Relaxed structures from a DFT study of AlMe2Cl adsorbed on β-Si3N4(0001) with 6.0 Si-H and 6.0 NH per nm²

They can include metastable forms and reference structures, such as a clean host or a free molecule. Learned potentials proposed many of the starting structures, and made any amorphous part.

A slab (AlC2ClH42N60Si45), relaxed in r2SCAN+rVV10 with the first 60 atoms held:
151
Lattice="13.1581 0 0 -6.5791 11.3953 0 0 0 29" pbc="T T F"
H 10.907 0.976 5
H 6.859 1.361 5
H 1.971 1.461 5
H 4.328 4.775 5
H 0.28 5.159 5
H 8.55 5.26 5
H -2.251 8.573 5
H 6.859 8.957 5
H 1.971 9.058 5
H 4.546 1.866 5.36
H -0.657 2.727 5.36
H 9.268 3.005 5.359
H -2.033 5.664 5.36
H 5.922 6.525 5.36
H 2.689 6.803 5.359
H 4.546 9.463 5.36
H -0.657 10.323 5.36
H -3.89 10.602 5.359
N 8.772 0 6.197
Si 10.487 0.212 6.197
Si 7.731 1.379 6.197
Si 1.52 2.207 6.197
N -0.203 2.392 6.197
N 4.609 2.426 6.197
N 8.752 2.779 6.197
N 2.193 3.798 6.197
Si 3.908 4.011 6.197
Si 1.152 5.177 6.197
Si 8.099 6.006 6.197
N -1.97 6.225 6.197
N 6.376 6.191 6.197
N 2.173 6.577 6.197
N -4.386 7.597 6.197
Si -2.672 7.809 6.197
Si 7.731 8.975 6.197
Si 1.52 9.804 6.197
N -0.203 9.989 6.197
N 4.609 10.023 6.197
N -4.406 10.375 6.197
N 4.386 0 7.649
N 10.985 1.02 7.649
N 1.97 1.372 7.649
N 6.782 1.406 7.649
Si 5.059 1.591 7.649
Si -1.152 2.42 7.649
Si 9.251 3.586 7.649
N -2.193 3.799 7.649
N 4.406 4.818 7.649
N 0.203 5.205 7.649
N 8.549 5.171 7.649
Si -1.52 5.389 7.649
Si 5.427 6.218 7.649
Si 2.672 7.384 7.649
N 4.386 7.597 7.649
N -2.173 8.617 7.649
N 1.97 8.969 7.649
N 6.782 9.003 7.649
Si 5.059 9.188 7.649
Si -1.152 10.017 7.649
Si -3.908 11.183 7.649
N 8.771 0.001 9.11
Si 10.486 0.2 9.094
Si 7.738 1.387 9.096
Si 1.508 2.214 9.082
N -0.219 2.393 9.104
N 4.613 2.412 9.104
N 8.762 2.792 9.104
N 2.192 3.799 9.114
Si 3.912 4 9.095
Si 1.161 5.188 9.095
Si 8.089 6.011 9.095
N -1.961 6.211 9.104
N 6.36 6.191 9.104
N 2.183 6.591 9.106
N -4.386 7.598 9.11
Si -2.669 7.799 9.096
Si 7.739 8.983 9.095
Si 1.508 9.809 9.095
N -0.218 9.989 9.103
N 4.616 10.01 9.104
N -4.401 10.39 9.102
N 10.963 1.019 10.533
N 1.977 1.385 10.524
N 6.79 1.39 10.534
N 4.384 4.82 10.536
N 0.215 5.186 10.537
N 8.564 5.191 10.533
N -2.192 8.617 10.534
N 1.978 8.99 10.537
N 6.796 8.994 10.535
Si 5.075 1.588 10.57
Si -1.17 2.402 10.564
Si 9.241 3.603 10.57
Si -1.502 5.39 10.569
Si 5.419 6.206 10.57
Si 2.666 7.407 10.569
Si 5.08 9.192 10.572
Si -1.16 10.002 10.57
Si -3.912 11.188 10.569
N -2.191 3.798 10.683
N 4.389 7.601 10.682
N -2.195 11.393 10.669
Si 1.55 2.241 11.943
Si 10.47 0.255 12.01
Si 7.697 1.352 12.013
N -0.147 2.36 11.957
N 4.588 2.478 11.955
N 8.7 2.743 11.951
Si 3.91 4.047 12.011
Si 1.123 5.165 12.011
Si 8.143 6 12.008
N 6.436 6.162 11.953
N -1.972 6.286 11.954
N 2.125 6.548 11.957
Si -2.676 7.85 12.012
Si 7.706 8.95 12.011
Si 1.552 9.798 12.013
N -0.152 9.971 11.957
N 4.609 10.094 11.956
N -4.449 10.344 11.965
N 8.769 0.002 12.155
N 2.194 3.806 12.157
N -4.382 7.6 12.156
H 4.595 1.929 12.81
H -0.583 2.755 12.781
H 9.183 2.995 12.803
H -2.025 5.733 12.799
H 5.986 6.499 12.794
H 2.614 6.798 12.806
H 4.576 9.545 12.806
H -0.613 10.31 12.795
H -3.824 10.471 12.758
H 2.014 1.38 13.097
H 10.944 1.049 13.166
H 6.784 1.374 13.173
H 4.369 4.832 13.176
H 0.212 5.164 13.178
H 8.59 5.198 13.168
H -2.205 8.634 13.171
H 6.775 8.944 13.158
H 2.003 8.996 13.172
H 13.107 -0.001 14.399
Cl 4.104 0.178 14.65
Al 2.17 1.132 14.924
H 3.119 3.513 15.167
C -5.906 11.32 15.217
H 1.363 3.537 15.306
H -5.595 10.274 15.274
C 2.261 2.967 15.565
H 0.141 0.164 16.143
H 2.344 2.985 16.657

The free adsorbate (AlC2ClH6), relaxed in r2SCAN+rVV10:
10
AlC2ClH6
Al 0.477 -0.342 -0.015
C 0.783 1.57 -0.04
H 1.626 1.841 -0.68
H 1.034 1.925 0.965
H -0.093 2.133 -0.368
C -1.242 -1.234 0.033
H -2.081 -0.54 0.097
H -1.304 -1.919 0.883
H -1.385 -1.848 -0.861
Cl 2.186 -1.584 -0.013
